Relaxed structures from a DFT study of these cases:
- an O vacancy near the interface of amorphous SiO2 on amorphous InGaZnO4 (model 2)
- an O vacancy with added N near the interface of amorphous SiO2 on amorphous InGaZnO4 (model 2)

They can include metastable forms and reference structures, such as a clean host or a free molecule. Learned potentials proposed many of the starting structures, and made any amorphous part.

A periodic cell (Ga20In20NO149Si35Zn20, charge +1), relaxed in r2SCAN:
245
Lattice="11 0 0 0 11 0 0 0 26.7144" pbc="T T T"
Zn 9.006 1 0.034
In 8.32 5.606 0.015
In 0.036 8.984 0.079
O 3.607 9.017 0.162
Zn 10.678 3.549 0.438
N 7.505 3.617 0.51
O 6.691 6.771 0.722
O 8.784 2.81 0.859
Zn 5.846 10.967 0.861
O 6.821 9.334 0.952
O 9.79 10.577 0.993
Ga 2.616 10.482 1.103
Zn 2.682 7.523 1.219
O 9.823 7.903 1.431
Zn 2.245 2.578 1.698
O 3.992 6.238 1.718
O 4.271 0.028 1.81
O 1.478 9.159 1.796
O 0.798 3.96 1.95
O 9.021 5.357 2.1
O 1.713 0.805 2.165
Zn 10.707 6.492 2.344
In 8.502 9.255 2.315
Zn 10.754 0.484 2.434
In 5.724 6.755 2.618
In 7.76 3.531 2.719
O 1.503 6.804 2.91
O 3.404 3.336 2.979
In 2.905 5.295 3.273
O 6.557 2.032 3.42
O 7.469 7.687 3.479
Ga 4.574 10.285 3.495
O 8.924 10.899 3.503
Ga 1.628 8.573 3.626
O 6.726 5.152 3.699
O 3.533 8.78 3.726
Ga 8.482 6.054 3.83
O 6.372 10.206 3.799
In 0.096 3.663 3.877
Zn 4.739 2.419 4.012
O 0.099 1.637 4.065
Zn 1.908 0.869 4.298
O 9.12 4.015 4.367
O 4.44 6.323 4.441
O 10.091 6.689 4.423
O 3.865 0.645 4.521
Ga 7.332 0.699 4.48
O 0.891 10.028 4.567
Zn 10.056 0.124 5.13
O 1.532 4.694 5.093
Zn 6.882 8.71 5.163
Ga 5.694 5.19 5.382
O 1.769 7.799 5.524
Ga 3.697 7.766 5.486
O 4.509 3.701 5.553
O 8.634 1.377 5.668
O 5.033 9.032 5.99
O 6.628 6.765 6.149
O 8.35 9.586 6.079
O 2.253 1.851 6.188
Ga 2.736 3.646 6.15
In 0.213 6.368 6.172
O 6.193 0.977 6.254
In 9.012 3.285 6.441
O 7 4.24 6.42
Ga 1.071 9.506 6.435
In 4.336 0.06 6.529
O 10.975 0 6.886
O 3.958 6.68 7.027
O 9.512 5.332 7.081
O 2.68 9.894 7.231
Zn 7.89 0.418 7.321
Zn 6.166 2.69 7.307
Ga 7.717 5.819 7.335
Ga 0.856 1.511 7.409
O 10.882 3.065 7.415
O 10.865 8.338 7.431
Zn 5.548 7.748 7.526
Ga 9.042 8.855 7.586
O 2.784 4.125 7.91
O 8.041 2.298 8.148
O 1.047 6.099 8.192
Ga 2.955 5.978 8.375
O 8.194 7.42 8.362
O 4.398 0.64 8.578
Zn 0.083 4.469 8.765
O 8.366 10.142 8.783
Zn 3.337 2.514 8.869
O 5.388 3.072 9.016
O 1.661 1.441 9.058
O 7.182 5.256 9.07
O 5.394 8.77 9.059
Ga 0.649 7.837 9.229
In 3.503 9.733 9.168
O 2.56 7.754 9.527
Ga 8.594 2.707 9.838
O 4.168 5.773 9.801
Ga 8.711 6.181 9.821
Ga 5.649 4.657 9.926
O 0.499 9.6 10.011
Zn 9.809 10.578 10.049
O 9.964 1.514 10.142
O 9.483 4.393 10.158
O 10.316 7.09 10.232
In 7.008 8.943 10.319
In 5.253 1.345 10.445
Ga 0.697 1.982 10.508
O 3.653 2.63 10.842
O 1.028 3.824 10.775
O 7.342 2.151 11.108
Ga 3.701 7.087 11.13
O 3.479 10.605 11.053
O 7.87 7.121 11.181
O 6.076 10.628 11.312
O 8.709 9.738 11.527
Ga 2.72 3.924 11.645
In 1.556 10.115 11.735
O 5.891 4.739 11.753
Zn 10.56 4.666 11.92
O 5.303 7.873 11.862
O 0.908 1.106 12.089
O 2.98 5.686 12.224
In 9.648 7.947 12.256
O 2.7 8.268 12.258
In 7.599 0.39 12.468
Zn 6.918 3.39 12.677
O 10.776 6.3 12.836
In 6.684 6.409 12.776
In 4.384 9.648 12.759
Zn 1.467 7.034 13.156
O 0.299 9.064 13.283
O 2.565 3.417 13.41
O 6.153 1.846 13.484
O 8.088 4.743 13.502
O 10.342 3.469 13.594
O 9.007 0.744 13.823
O 8.16 7.578 13.829
O 2.443 10.483 13.786
In 0.94 2.094 13.891
O 5.622 10.476 14.175
In 3.464 5.057 14.258
O 5.278 6.2 14.405
Si 1.137 9.847 14.473
Si 9.173 4.106 14.559
Si 5.605 0.99 14.761
O 0.172 0.065 14.986
O 2.168 6.493 15.049
Si 9.528 10.996 15.126
O 4.145 1.508 15.251
O 8.939 9.52 15.307
O 8.286 3.033 15.395
Si 8.168 8.115 15.355
O 4.029 8.223 15.597
O 1.63 2.452 15.735
O 9.845 5.022 15.737
Si 5.298 7.217 15.706
O 1.435 8.903 15.739
O 6.606 8.121 15.809
O 6.606 1.149 16.038
Si 2.521 7.751 16.029
Si 3.151 2.39 16.153
O 3.859 3.966 16.151
O 9.203 0.807 16.474
Si 7.992 1.869 16.472
O 8.914 7.269 16.493
O 5.078 6.202 16.949
Si 9.383 5.842 17.063
Si 4.629 4.728 17.423
O 2.54 7.477 17.604
O 3.155 1.938 17.692
O 8.169 5.101 17.835
O 5.888 3.859 17.852
O 7.992 2.446 17.976
O 10.522 6.119 18.178
O 0.741 0.769 18.44
Si 7.385 3.846 18.477
O 3.609 4.824 18.645
Si 2.02 1.748 18.822
Si 2.553 7.903 19.165
O 1.403 3.158 19.309
O 9.849 9.767 19.294
O 2.967 9.444 19.404
Si 10.85 0.034 19.594
Si 10.844 6.529 19.72
O 1.1 7.536 19.741
O 2.891 1.046 20.002
O 3.613 7.04 20.005
O 7.384 3.885 20.084
Si 3.792 5.452 20.137
O 9.938 1.117 20.41
O 0.151 5.148 20.529
O 9.682 7.402 20.46
Si 2.553 10.554 20.52
Si 9.294 8.966 20.64
O 0.957 10.469 20.648
Si 1.276 3.988 20.691
O 5.276 5.276 20.674
O 7.708 9.025 21.02
O 2.684 4.721 21.05
Si 6.502 4.469 21.31
Si 9.415 0.559 21.847
O 0.99 2.894 21.851
O 9.833 9.945 21.883
O 7.793 0.514 21.971
O 3.192 10.346 21.964
O 5.856 3.267 22.175
O 7.375 5.485 22.181
Si 7.26 9.985 22.278
O 5.671 9.845 22.354
O 10.069 1.475 23.006
Si 4.392 10.573 22.995
O 4.785 1.112 23.245
Si 0.471 2.263 23.23
O 9.655 4.998 23.343
O 8.846 7.387 23.382
Si 5.296 2.606 23.513
Si 8.272 5.861 23.463
O 7.842 9.693 23.78
O 1.431 1.238 24.065
O 3.992 3.368 24.164
O 1.031 5.974 24.228
O 0.419 3.46 24.309
Si 10.805 4.934 24.448
Si 8.887 8.626 24.419
O 3.942 9.93 24.404
O 6.487 2.688 24.623
O 7.515 5.566 24.832
O 3.275 7.347 24.79
O 10.306 9.183 24.887
Si 2.121 6.359 25.363
O 5.644 8.295 25.448
Si 4.062 8.648 25.37
Si 1.303 1.256 25.691
Si 3.553 3.526 25.707
O 8.218 8.067 25.831
O 2.833 4.958 25.919
O 10.249 5.044 25.99
Si 6.42 2.665 26.24
O 10.891 1.78 26.312
O 2.475 2.365 26.274
O 1.627 10.785 26.262
O 6.915 1.145 26.617
O 4.896 3.182 26.617
O 1.347 7.131 26.559
Si 6.779 8.135 26.556

A periodic cell (Ga20In20NO149Si35Zn20, charge +1), relaxed in r2SCAN:
245
Lattice="11 0 0 0 11 0 0 0 26.7144" pbc="T T T"
In 8.335 5.624 0.027
O 6.967 1.34 0.087
In 0.033 9.075 0.097
Zn 9.002 1.171 0.19
O 3.567 9.095 0.166
Zn 10.719 3.528 0.602
N 7.269 3.851 0.579
O 6.742 6.863 0.746
Zn 5.876 0.078 0.939
O 6.838 9.436 0.934
Ga 2.575 10.549 1.127
O 9.775 10.625 1.068
Zn 2.691 7.597 1.242
O 9.816 7.958 1.416
Zn 2.347 2.575 1.709
O 3.972 6.261 1.691
O 4.251 0.074 1.833
O 9.505 2.415 1.766
O 1.486 9.205 1.831
O 1.012 4.08 2.006
O 9.137 5.399 2.091
O 1.648 0.87 2.2
Zn 10.722 6.568 2.342
In 8.478 9.254 2.341
Zn 10.551 0.78 2.464
In 7.843 3.435 2.612
In 5.74 6.663 2.592
O 1.498 6.858 2.934
O 3.504 3.331 2.987
In 2.843 5.267 3.182
O 6.593 2.011 3.461
O 7.473 7.65 3.476
Ga 4.583 10.272 3.494
Ga 1.629 8.61 3.649
O 8.953 10.866 3.575
O 6.762 5.092 3.663
O 3.538 8.774 3.734
In 0.055 3.666 3.794
Ga 8.509 5.998 3.826
O 6.39 10.187 3.789
Zn 4.791 2.399 4.032
O 0.11 1.651 4.172
Zn 1.914 0.87 4.312
O 9.129 4.059 4.392
O 4.435 6.26 4.416
O 10.078 6.733 4.448
O 3.873 0.622 4.541
Ga 7.337 0.681 4.51
O 0.898 10.039 4.631
O 1.529 4.675 5.07
Zn 6.9 8.66 5.149
Zn 10.068 0.039 5.184
Ga 5.727 5.15 5.335
Ga 3.718 7.716 5.455
O 1.79 7.8 5.546
O 4.559 3.649 5.612
O 8.668 1.331 5.706
O 5.046 9.002 5.978
Ga 2.748 3.646 6.117
In 0.238 6.35 6.146
O 6.633 6.738 6.14
O 8.368 9.561 6.071
O 2.254 1.848 6.185
O 6.219 0.952 6.261
In 9.028 3.278 6.423
O 7.036 4.229 6.408
In 4.361 0.022 6.534
Ga 1.1 9.483 6.473
O 10.986 10.986 6.927
O 3.962 6.671 7.027
O 9.538 5.324 7.125
Zn 6.138 2.704 7.268
Ga 7.728 5.806 7.328
O 2.695 9.905 7.267
Zn 7.894 0.419 7.357
Ga 0.867 1.515 7.411
O 10.861 3.041 7.443
Zn 5.55 7.729 7.518
O 10.877 8.332 7.452
Ga 9.053 8.839 7.588
O 2.789 4.109 7.887
O 8.014 2.303 8.147
O 1.06 6.097 8.189
Ga 2.959 5.955 8.364
O 8.19 7.414 8.361
O 4.418 0.641 8.58
Zn 0.02 4.504 8.723
O 8.375 10.132 8.782
Zn 3.352 2.515 8.858
O 5.385 3.077 9
O 5.408 8.772 9.043
O 1.678 1.452 9.062
O 7.179 5.252 9.067
Ga 0.658 7.828 9.237
In 3.52 9.728 9.188
O 2.568 7.755 9.543
Ga 8.594 2.706 9.833
O 4.156 5.758 9.805
Ga 8.706 6.178 9.821
Ga 5.648 4.659 9.926
O 0.501 9.592 10.026
Zn 9.818 10.575 10.048
O 9.967 1.513 10.13
O 9.477 4.39 10.165
O 10.318 7.08 10.232
In 7.01 8.937 10.32
In 5.267 1.341 10.446
Ga 0.696 1.997 10.503
O 3.678 2.651 10.83
O 1.034 3.827 10.795
O 7.342 2.147 11.103
Ga 3.695 7.088 11.13
O 3.487 10.616 11.063
O 7.873 7.12 11.183
O 6.083 10.623 11.311
O 8.713 9.738 11.525
Ga 2.726 3.932 11.644
In 1.56 10.125 11.741
O 5.901 4.74 11.751
Zn 10.568 4.668 11.924
O 5.304 7.874 11.852
O 0.909 1.115 12.084
O 2.98 5.693 12.232
In 9.653 7.951 12.255
O 2.706 8.277 12.269
In 7.601 0.385 12.472
Zn 6.931 3.393 12.677
O 10.786 6.307 12.834
In 6.688 6.411 12.779
In 4.387 9.646 12.768
Zn 1.471 7.047 13.171
O 0.303 9.07 13.288
O 2.591 3.413 13.406
O 6.166 1.849 13.48
O 8.092 4.743 13.514
O 10.349 3.474 13.605
O 9.002 0.74 13.832
O 8.167 7.582 13.829
O 2.442 10.496 13.791
In 0.952 2.101 13.889
O 5.629 10.485 14.172
In 3.467 5.063 14.264
O 5.277 6.215 14.401
Si 1.137 9.857 14.478
Si 9.18 4.109 14.573
Si 5.613 0.999 14.759
O 0.174 0.076 14.989
O 2.171 6.5 15.059
Si 9.53 10.997 15.136
O 4.153 1.523 15.237
O 8.961 9.511 15.316
O 8.299 3.037 15.415
Si 8.169 8.117 15.357
O 4.026 8.235 15.593
O 1.645 2.479 15.729
O 9.852 5.031 15.746
Si 5.3 7.234 15.7
O 1.434 8.91 15.742
O 6.601 8.148 15.791
O 6.607 1.159 16.041
Si 2.522 7.761 16.038
Si 3.166 2.406 16.148
O 3.88 3.979 16.153
O 9.199 0.803 16.485
Si 7.993 1.872 16.488
O 8.88 7.256 16.504
O 5.093 6.22 16.945
Si 9.394 5.846 17.079
Si 4.651 4.744 17.426
O 2.549 7.496 17.613
O 3.172 1.942 17.68
O 5.915 3.882 17.852
O 8.215 5.084 17.882
O 7.988 2.437 17.997
O 10.545 6.161 18.17
O 0.751 0.786 18.422
Si 7.399 3.842 18.508
O 3.636 4.838 18.649
Si 2.028 1.766 18.805
Si 2.569 7.92 19.176
O 1.418 3.187 19.271
O 9.861 9.78 19.277
O 2.977 9.462 19.414
Si 10.856 0.054 19.576
Si 10.855 6.548 19.722
O 1.122 7.542 19.76
O 2.897 1.071 19.99
O 3.64 7.057 20.002
O 7.372 3.875 20.116
Si 3.807 5.468 20.144
O 9.933 1.14 20.373
O 0.146 5.154 20.516
O 9.695 7.426 20.457
Si 2.558 10.583 20.519
Si 9.3 8.991 20.629
O 0.961 10.498 20.636
Si 1.282 3.998 20.666
O 5.281 5.283 20.702
O 2.679 4.744 21.038
O 7.711 9.048 21.001
Si 6.511 4.487 21.348
Si 9.407 0.597 21.817
O 1.009 2.873 21.797
O 7.786 0.543 21.936
O 9.833 9.983 21.863
O 3.193 10.394 21.965
O 5.867 3.31 22.246
O 7.398 5.517 22.19
O 5.669 9.883 22.345
Si 7.259 10.015 22.255
O 10.054 1.533 22.962
Si 4.394 10.608 23
Si 0.479 2.278 23.19
O 4.794 1.141 23.276
O 9.639 4.99 23.404
O 8.889 7.418 23.387
Si 8.287 5.902 23.481
Si 5.268 2.644 23.568
O 7.849 9.721 23.75
O 1.392 1.221 24.042
O 3.929 3.388 24.171
O 0.505 3.499 24.24
O 0.961 6.036 24.294
Si 8.902 8.675 24.411
O 3.929 9.951 24.397
Si 10.803 4.915 24.495
O 6.417 2.745 24.718
O 7.514 5.655 24.85
O 3.24 7.382 24.836
O 10.315 9.242 24.891
Si 2.073 6.406 25.41
Si 4.04 8.689 25.389
O 5.62 8.335 25.482
Si 1.2 1.281 25.662
Si 3.449 3.538 25.703
O 8.217 8.147 25.819
O 2.768 4.985 25.932
O 10.252 4.932 26.044
O 10.773 1.839 26.195
O 2.355 2.393 26.265
Si 6.337 2.811 26.337
O 1.541 10.836 26.302
O 1.319 7.182 26.615
Si 6.789 8.212 26.559
O 4.74 3.134 26.653

A periodic cell (Ga20In20NO149Si35Zn20, charge +2, net moment 1 μB), relaxed in r2SCAN:
245
Lattice="11 0 0 0 11 0 0 0 26.7144" pbc="T T T"
O 7.183 2.986 0.017
N 7.314 1.6 0.086
O 3.445 9.025 0.125
In 0.005 9.121 0.102
Zn 9.256 1.233 0.227
In 8.721 6.293 0.42
Zn 5.946 0.391 0.832
Zn 10.739 3.653 0.759
O 6.665 6.828 0.823
O 6.68 9.514 0.838
O 9.768 10.567 1.022
Ga 2.593 10.539 1.121
Zn 2.585 7.535 1.214
O 9.701 7.887 1.427
O 4.326 0.069 1.71
O 3.923 6.275 1.693
Zn 2.424 2.58 1.759
O 1.452 9.218 1.828
O 9.569 2.475 1.864
O 1.077 4.097 2.113
O 1.702 0.88 2.177
O 9.05 5.323 2.225
In 8.338 9.373 2.329
Zn 10.624 0.742 2.516
In 5.659 6.662 2.685
Zn 10.67 6.746 2.669
O 3.703 3.409 2.839
In 8.028 3.405 2.904
O 1.51 6.888 2.967
In 2.84 5.253 3.209
O 6.634 1.978 3.367
Ga 4.653 10.295 3.4
O 7.446 7.665 3.458
O 8.982 10.893 3.565
O 6.766 5.057 3.704
Ga 1.732 8.64 3.663
O 3.628 8.783 3.679
O 6.458 10.194 3.718
In 0.144 3.611 3.918
Zn 4.832 2.422 4.015
Ga 8.427 6.043 3.988
Zn 1.978 0.828 4.326
O 0.209 1.629 4.269
O 4.44 6.255 4.443
O 3.942 0.631 4.463
Ga 7.375 0.685 4.53
O 9.232 4.118 4.532
O 10.016 6.803 4.548
O 0.983 10.034 4.637
O 1.607 4.667 5.1
Zn 10.102 0.097 5.205
Zn 6.924 8.697 5.164
Ga 5.717 5.137 5.407
Ga 3.761 7.727 5.499
O 4.567 3.637 5.585
O 1.847 7.783 5.555
O 8.687 1.404 5.686
O 5.089 9.01 5.972
O 6.721 6.725 6.084
O 8.381 9.593 6.086
O 6.242 0.946 6.225
Ga 2.793 3.62 6.182
In 0.258 6.362 6.229
O 2.389 1.795 6.259
O 7.049 4.214 6.44
In 4.354 0.07 6.513
In 9.098 3.272 6.549
Ga 1.13 9.485 6.485
O 0.026 10.973 6.947
O 4.073 6.632 7.028
O 9.57 5.326 7.16
O 2.75 9.872 7.248
Zn 7.934 0.408 7.349
Zn 6.209 2.666 7.321
Ga 7.759 5.796 7.347
Ga 0.935 1.481 7.437
O 10.901 8.312 7.437
O 10.988 3.056 7.456
Zn 5.642 7.742 7.515
Ga 9.074 8.84 7.595
O 2.845 4.118 7.931
O 8.077 2.272 8.185
O 1.116 6.086 8.212
Ga 3.028 5.976 8.381
O 8.196 7.413 8.354
O 4.474 0.623 8.572
Zn 0.184 4.444 8.842
O 8.406 10.124 8.791
Zn 3.391 2.493 8.88
O 5.436 3.053 9.03
O 1.726 1.406 9.091
O 7.221 5.236 9.077
O 5.452 8.752 9.051
In 3.576 9.723 9.18
Ga 0.697 7.819 9.251
O 2.615 7.745 9.524
O 4.225 5.767 9.81
Ga 8.746 6.156 9.827
Ga 8.625 2.682 9.885
Ga 5.69 4.637 9.941
O 0.529 9.579 10.014
O 10.002 1.489 10.144
Zn 9.837 10.554 10.07
O 9.507 4.366 10.193
O 10.344 7.072 10.223
In 7.037 8.919 10.343
In 5.293 1.328 10.463
Ga 0.732 1.952 10.518
O 1.05 3.803 10.772
O 3.698 2.62 10.852
O 7.37 2.121 11.145
Ga 3.74 7.068 11.138
O 3.51 10.593 11.06
O 7.902 7.093 11.189
O 6.097 10.604 11.329
O 8.727 9.72 11.542
Ga 2.742 3.898 11.649
In 1.586 10.099 11.734
O 5.922 4.717 11.766
O 5.336 7.86 11.87
Zn 10.561 4.628 11.951
O 0.928 1.087 12.103
O 3.004 5.661 12.217
In 9.666 7.927 12.267
O 2.725 8.247 12.257
In 7.603 0.356 12.507
Zn 6.924 3.364 12.71
O 10.791 6.277 12.835
In 6.709 6.388 12.789
In 4.401 9.629 12.771
Zn 1.489 6.999 13.126
O 0.305 9.059 13.26
O 2.567 3.392 13.411
O 6.142 1.829 13.513
O 8.091 4.718 13.536
O 10.346 3.446 13.627
O 8.173 7.565 13.842
O 2.45 10.46 13.793
O 8.998 0.727 13.865
In 0.947 2.069 13.906
O 5.631 10.455 14.191
In 3.482 5.023 14.252
O 5.28 6.182 14.406
Si 1.134 9.827 14.463
Si 9.172 4.078 14.591
Si 5.603 0.965 14.788
O 0.175 0.041 14.998
O 2.165 6.452 15.015
Si 9.533 10.974 15.16
O 4.146 1.47 15.302
O 8.948 9.494 15.342
O 8.287 3.008 15.433
Si 8.158 8.1 15.369
O 4.009 8.191 15.607
Si 5.29 7.2 15.705
O 1.412 8.861 15.716
O 1.628 2.423 15.752
O 9.83 5 15.773
O 6.588 8.119 15.799
Si 2.495 7.708 15.997
O 6.61 1.115 16.063
Si 3.144 2.365 16.183
O 3.853 3.942 16.157
O 9.209 0.784 16.513
Si 7.989 1.838 16.5
O 8.865 7.239 16.522
O 5.088 6.181 16.951
Si 9.339 5.816 17.087
Si 4.603 4.719 17.425
O 2.466 7.404 17.568
O 3.126 1.947 17.736
O 5.835 3.831 17.902
O 8.128 5.068 17.866
O 7.958 2.416 18.01
O 10.461 6.099 18.218
O 0.672 0.827 18.458
Si 7.342 3.815 18.496
O 3.553 4.853 18.622
Si 1.976 1.77 18.85
Si 2.469 7.913 19.096
O 1.378 3.191 19.336
O 2.846 9.473 19.26
O 9.759 9.809 19.28
Si 10.773 0.068 19.585
Si 10.785 6.544 19.74
O 1.033 7.556 19.724
O 2.811 1.028 20.044
O 3.547 7.104 19.969
O 7.314 3.863 20.119
Si 3.732 5.52 20.092
O 9.877 1.128 20.453
O 9.628 7.428 20.488
Si 2.461 10.505 20.456
O 0.101 5.18 20.584
O 5.24 5.376 20.598
Si 9.237 8.997 20.621
O 0.869 10.447 20.616
Si 1.248 4.033 20.706
O 2.652 4.788 21.043
O 7.647 9.056 21
Si 6.266 4.341 21.243
Si 9.401 0.556 21.899
O 0.971 2.939 21.868
O 5.391 3.124 21.855
O 9.781 9.932 21.899
O 3.103 10.113 21.867
O 7.783 0.513 22.093
O 5.62 9.946 22.345
Si 7.209 9.985 22.277
O 6.989 5.122 22.454
Si 4.237 10.509 22.918
O 10.081 1.479 23.042
O 4.347 1.096 23.127
Si 0.456 2.32 23.248
Si 4.854 2.586 23.26
O 9.29 4.673 23.611
Si 7.921 5.51 23.669
O 8.434 7.031 23.662
O 7.757 9.508 23.747
O 3.642 3.468 23.935
O 1.438 1.332 24.094
O 6.105 2.7 24.329
O 0.404 3.554 24.3
O 0.546 6.144 24.264
O 3.895 9.902 24.367
Si 8.72 8.434 24.454
Si 10.568 4.883 24.569
O 2.952 7.452 24.697
O 10.175 8.868 24.906
O 7.134 5.067 25.101
Si 1.759 6.522 25.286
Si 3.878 8.633 25.344
Si 6.266 3.741 25.541
Si 3.329 3.789 25.495
O 5.424 8.109 25.488
Si 1.352 1.395 25.719
O 2.417 5.082 25.739
O 8.01 8.002 25.898
O 10.042 4.972 26.139
O 2.58 2.483 26.241
O 4.805 4.027 26.179
O 10.975 1.987 26.342
O 1.6 10.902 26.279
O 1.137 7.249 26.588
Si 6.548 8.181 26.622

A periodic cell (Ga20In20NO149Si35Zn20, charge +2, net moment 1 μB), relaxed in r2SCAN:
245
Lattice="11 0 0 0 11 0 0 0 26.7144" pbc="T T T"
Si 6.345 8.089 0.038
O 3.3 9.1 0.084
In 10.926 9.195 0.143
In 8.827 6.287 0.343
N 6.505 2.629 0.356
Zn 9.344 1.401 0.474
O 6.81 6.584 0.554
O 7.792 2.716 0.698
Zn 10.868 3.771 0.766
O 9.58 10.63 1.023
Ga 2.552 10.579 1.118
Zn 2.589 7.534 1.179
O 9.64 7.934 1.39
O 6.099 8.822 1.473
O 3.998 6.286 1.631
O 4.282 0.206 1.684
Zn 5.247 1.907 1.704
Zn 2.421 2.547 1.746
O 1.379 9.27 1.841
O 9.916 2.566 2.119
O 1.284 4.124 2.095
O 1.65 0.894 2.216
O 9.23 5.34 2.18
In 8.18 9.4 2.312
O 3.983 3.21 2.642
In 5.764 6.816 2.57
Zn 10.73 6.828 2.612
Zn 10.662 0.673 2.663
In 8.114 3.417 2.874
O 1.587 6.894 2.905
In 2.978 5.221 3.131
Ga 4.712 10.272 3.254
O 6.612 2.015 3.352
O 7.558 7.651 3.513
O 6.858 5.084 3.623
Ga 1.75 8.642 3.648
O 3.642 8.811 3.642
O 9.004 10.883 3.579
In 0.184 3.567 3.832
O 6.49 10.216 3.756
Ga 8.544 6.035 3.935
Zn 4.83 2.355 4.285
O 3.982 0.568 4.449
Zn 2.027 0.8 4.375
O 0.291 1.636 4.437
O 4.535 6.3 4.352
Ga 7.395 0.7 4.524
O 9.299 4.157 4.519
O 10.113 6.835 4.516
O 0.995 10.03 4.641
O 1.724 4.623 4.966
Zn 6.97 8.682 5.187
Zn 10.099 0.091 5.258
Ga 5.81 5.187 5.313
Ga 3.801 7.728 5.442
O 4.568 3.755 5.545
O 1.882 7.789 5.529
O 8.69 1.439 5.667
O 5.122 9.003 5.969
O 6.733 6.747 6.105
O 8.396 9.641 6.116
O 6.229 1.026 6.191
Ga 2.804 3.665 6.188
In 0.276 6.404 6.218
O 2.503 1.815 6.304
O 7.09 4.23 6.394
In 4.4 0.03 6.514
In 9.158 3.302 6.522
Ga 1.159 9.494 6.484
O 4.064 6.646 6.989
O 0.067 10.989 6.969
O 9.595 5.351 7.146
Zn 6.269 2.715 7.335
Ga 7.782 5.809 7.339
O 2.772 9.878 7.259
Zn 7.955 0.442 7.35
Ga 0.989 1.502 7.418
O 0.048 3.086 7.434
O 10.919 8.335 7.437
Zn 5.622 7.735 7.524
Ga 9.091 8.864 7.618
O 2.864 4.148 7.937
O 8.124 2.301 8.169
O 1.131 6.108 8.194
Ga 3.046 6.01 8.37
O 8.223 7.426 8.36
O 4.52 0.613 8.578
Zn 0.222 4.458 8.843
O 8.413 10.152 8.804
Zn 3.422 2.504 8.863
O 5.457 3.07 9.021
O 1.756 1.425 9.088
O 7.246 5.239 9.065
O 5.46 8.749 9.063
In 3.587 9.739 9.197
Ga 0.711 7.839 9.255
O 2.626 7.757 9.527
O 4.256 5.804 9.794
Ga 8.764 6.17 9.828
Ga 8.65 2.698 9.884
Ga 5.707 4.657 9.934
O 0.544 9.596 10.026
O 10.025 1.504 10.142
Zn 9.851 10.57 10.082
O 9.529 4.381 10.192
O 10.361 7.088 10.226
In 7.042 8.929 10.358
In 5.313 1.336 10.464
Ga 0.758 1.961 10.515
O 3.726 2.642 10.844
O 1.068 3.815 10.771
O 7.388 2.129 11.136
Ga 3.76 7.082 11.143
O 3.519 10.608 11.079
O 7.915 7.099 11.196
O 6.109 10.615 11.349
Ga 2.76 3.907 11.648
O 8.739 9.732 11.551
O 5.939 4.735 11.758
In 1.593 10.111 11.754
O 5.351 7.876 11.886
Zn 10.573 4.63 11.959
O 0.94 1.104 12.109
O 3.029 5.669 12.216
In 9.675 7.936 12.279
O 2.738 8.258 12.265
In 7.623 0.368 12.519
Zn 6.929 3.374 12.698
O 10.804 6.284 12.834
In 6.719 6.399 12.803
In 4.412 9.646 12.79
Zn 1.505 7 13.12
O 0.3 9.077 13.27
O 2.572 3.402 13.409
O 6.175 1.839 13.524
O 8.086 4.721 13.545
O 10.341 3.45 13.64
O 2.439 10.472 13.816
O 8.997 0.747 13.899
In 0.952 2.079 13.918
O 8.181 7.582 13.857
O 5.64 10.474 14.215
In 3.49 5.022 14.265
O 5.28 6.188 14.42
Si 1.121 9.835 14.484
Si 9.166 4.084 14.604
Si 5.62 0.988 14.803
O 0.165 0.048 15.034
O 2.162 6.447 15.007
Si 9.521 10.998 15.201
O 4.152 1.499 15.279
Si 8.149 8.118 15.386
O 8.93 9.519 15.375
O 8.287 3.033 15.478
O 3.994 8.185 15.633
Si 5.284 7.205 15.722
O 1.399 8.852 15.725
O 1.644 2.454 15.757
O 9.82 5.026 15.768
O 6.575 8.133 15.801
Si 2.477 7.694 16.005
O 6.598 1.159 16.1
Si 3.16 2.374 16.189
O 3.877 3.947 16.188
O 8.846 7.252 16.542
O 9.191 0.811 16.555
Si 7.977 1.877 16.558
O 5.095 6.188 16.972
Si 9.335 5.827 17.091
Si 4.612 4.732 17.463
O 2.426 7.359 17.569
O 3.147 1.907 17.727
O 8.144 5.09 17.911
O 5.842 3.869 17.988
O 7.945 2.458 18.074
O 10.494 6.091 18.183
O 0.666 0.821 18.427
Si 7.347 3.864 18.585
O 3.555 4.86 18.653
Si 1.985 1.738 18.832
Si 2.429 7.885 19.092
O 2.763 9.455 19.216
O 9.794 9.755 19.176
O 1.403 3.177 19.287
Si 10.741 0.055 19.526
Si 10.765 6.503 19.724
O 1.014 7.513 19.756
O 2.804 0.985 20.03
O 3.525 7.109 19.975
Si 3.703 5.526 20.125
O 7.319 3.985 20.217
O 9.769 1.073 20.366
O 9.58 7.384 20.429
Si 2.405 10.468 20.436
Si 9.209 8.963 20.501
O 0.057 5.123 20.551
O 0.815 10.482 20.607
Si 1.225 3.996 20.665
O 5.187 5.396 20.693
O 7.597 9.063 20.769
O 2.602 4.78 21.045
Si 6.272 4.447 21.367
Si 9.331 0.492 21.825
O 0.944 2.851 21.779
O 9.723 9.877 21.797
O 3.021 9.979 21.833
O 5.488 3.18 22
O 7.726 0.407 22.096
Si 7.15 9.867 22.122
O 5.56 9.89 22.206
O 6.905 5.336 22.587
Si 4.19 10.443 22.821
O 4.196 1.052 22.862
O 10.008 1.447 22.946
Si 0.377 2.292 23.163
Si 4.729 2.493 23.232
O 9.229 4.866 23.547
O 7.689 9.135 23.469
O 3.498 3.401 23.845
Si 7.78 5.439 23.917
O 1.315 1.321 24.078
O 0.311 3.586 24.137
O 0.466 6.222 24.197
O 3.958 9.895 24.32
O 5.817 2.369 24.455
Si 10.533 4.931 24.485
O 2.813 7.539 24.65
O 8.117 6.862 24.66
Si 8.43 8.517 24.733
O 7.116 4.574 25.146
O 9.953 8.815 25.051
Si 1.655 6.584 25.247
Si 3.794 8.655 25.331
Si 3.167 3.795 25.386
Si 6.035 3.476 25.598
O 2.28 5.103 25.63
O 5.227 7.935 25.608
Si 1.234 1.426 25.696
O 4.61 4.051 26.093
O 10.099 4.945 26.085
O 7.601 8.891 26.103
O 2.467 2.497 26.189
O 10.896 2.114 26.299
O 1.442 10.953 26.321
O 1.067 7.266 26.591
